Relaxed structures from a DFT study of these cases:
- Sr3Sn2O7 (Cmc21)
- Ruddlesden-Popper Sr3Sn2O7; stress-free
- perovskite SrSnO3; stress-free
- rock-salt SrO; stress-free

They can include metastable forms, forms that only their symmetry keeps from distorting, and reference structures, such as a clean host or a free molecule. Many lattices were held, and may come from another functional. Learned potentials proposed many of the starting structures, and made any amorphous part.

A crystal, started in the Ruddlesden–Popper n = 2 structure (Sr3Sn2O7), loosely relaxed in PBEsol with the lattice free:
{"group": "C2/c", "cell": {"a": 20.591, "b": 5.775, "c": 5.712, "beta": 90.86}, "sites": [["O", "4e", 0, 0.3161, 0.75], ["O", "8f", 0.0847, 0.0293, 0.0295], ["O", "8f", 0.1098, 0.4685, 0.4692], ["O", "8f", 0.1971, 0.1966, 0.7665], ["Sn", "8f", 0.0985, 0.2505, 0.749], ["Sr", "4e", 0, 0.2508, 0.25], ["Sr", "8f", 0.1874, 0.2378, 0.2335]]}

A crystal, started in the Ruddlesden–Popper n = 2 structure (Sr3Sn2O7), relaxed in PBEsol with the lattice free:
{"group": "Cmc2_1", "cell": {"a": 20.589, "b": 5.748, "c": 5.74}, "sites": [["O", "4a", 0, 0.3208, 0.9836], ["O", "8b", 0.0834, 0.0335, 0.2836], ["O", "8b", 0.111, 0.4656, 0.7163], ["O", "8b", 0.197, 0.1941, 0.0146], ["Sn", "8b", 0.0985, 0.2509, 0.0001], ["Sr", "4a", 0, 0.2453, 0.5309], ["Sr", "8b", 0.1878, 0.24, 0.4725]]}

A crystal, started in the Ruddlesden–Popper n = 2 structure (Sr3Sn2O7), relaxed in r2SCAN+rVV10 with the lattice free:
{"group": "Cmc2_1", "cell": {"a": 20.658, "b": 5.739, "c": 5.708}, "sites": [["O", "4a", 0, 0.3114, 0.9891], ["O", "8b", 0.0851, 0.0294, 0.2794], ["O", "8b", 0.1085, 0.47, 0.7199], ["O", "8b", 0.1966, 0.2016, 0.0088], ["Sn", "8b", 0.0982, 0.2507, 0.9999], ["Sr", "4a", 0, 0.2479, 0.5224], ["Sr", "8b", 0.1875, 0.241, 0.4808]]}

A crystal, started in the Ruddlesden–Popper n = 2 structure (Sr3Sn2O7), relaxed in LDA with the lattice free:
{"group": "Cmc2_1", "cell": {"a": 20.409, "b": 5.69, "c": 5.677}, "sites": [["O", "4a", 0, 0.3208, 0.9841], ["O", "8b", 0.0833, 0.0334, 0.2836], ["O", "8b", 0.1109, 0.4654, 0.7161], ["O", "8b", 0.1971, 0.1943, 0.0143], ["Sn", "8b", 0.0984, 0.2509, 0.0002], ["Sr", "4a", 0, 0.2452, 0.5311], ["Sr", "8b", 0.188, 0.2404, 0.4727]]}
